Cs2RbTaS2Se2 (Fmm2)

This crystal was derived from Rb3TaS2Se2 (Fmm2; itself a constructed crystal) by replacing 66.7% of the Rb by Cs in an ordered pattern.

We optimised the atoms and lattice with plane-wave r2SCAN in VASP, keeping the symmetry. We then ran the hybrid HSE06 (VASP) on the result. For comparison we relaxed it with PBEsol (GPAW) and the machine-learned potential MACE-MPA-0.

Computing times, on virtual CPUs of a shared Intel Xeon server
Method | k-points | One run
r2SCAN (VASP) | 4×4×4 | not given
PBEsol (GPAW) | 4×4×4 | 2.1 min on 2 CPUs
HSE06 (VASP) | 3×3×3 | not given
DD-r2SCANH (VASP) | 3×3×3 | not given
MACE-MPA-0 | n/a | under 1 s on 1 CPU
One run is the wall time to compute the 8-atom cell from scratch, at fixed geometry with those k-points, plus any analysis of its bands, orbitals and charges, which differs between methods. One run of DD-r2SCANH (VASP) leaves out the run for its permittivity.

The formation energy's elemental references include the S8 molecule.

Orthorhombic, Fmm2 (No. 42), with a = 10.845 Å, b = 13.335 Å, c = 8.441 Å
S 8d (0.3320, 0, 0.170)
Se 8c (0, 0.1518, 0.352)
Rb 4a (0, 0, 0.008)
Cs 8b (1/4, 1/4, 0.101)
Ta 4a (0, 0, 0.512)

At 0 K, PBEsol finds no imaginary vibration at the zone centre, though MACE-MPA-0 finds almost no stiffness against one strain. Its r2SCAN energy of mixing from Rb3TaS2Se2 and Cs3TaS2Se2 in the Fmm2 structure is +9 meV/atom.

Band gap (eV): r2SCAN gives 2.79, HSE06 gives 3.33, PBEsol gives 2.40
Formation energy (eV/atom): r2SCAN gives −1.425, PBEsol gives −1.189, MACE-MPA-0 gives −1.221
Volume per atom (Å³): r2SCAN gives 38.15, PBEsol gives 36.33, MACE-MPA-0 gives 38.63
Bulk modulus (GPa): r2SCAN gives 15, PBEsol gives 16
Harmonic-mean electron mass (m_e): r2SCAN gives 0.934, PBEsol gives 0.903
Harmonic-mean hole mass (m_e): r2SCAN gives 1.80, PBEsol gives 1.61

In r2SCAN the gap is direct; the valence edge is mainly Se p and S p; the conduction edge is mainly Ta d. The hybrid DD-r2SCANH in the program VASP disagrees on the band gap, giving 4.36 eV.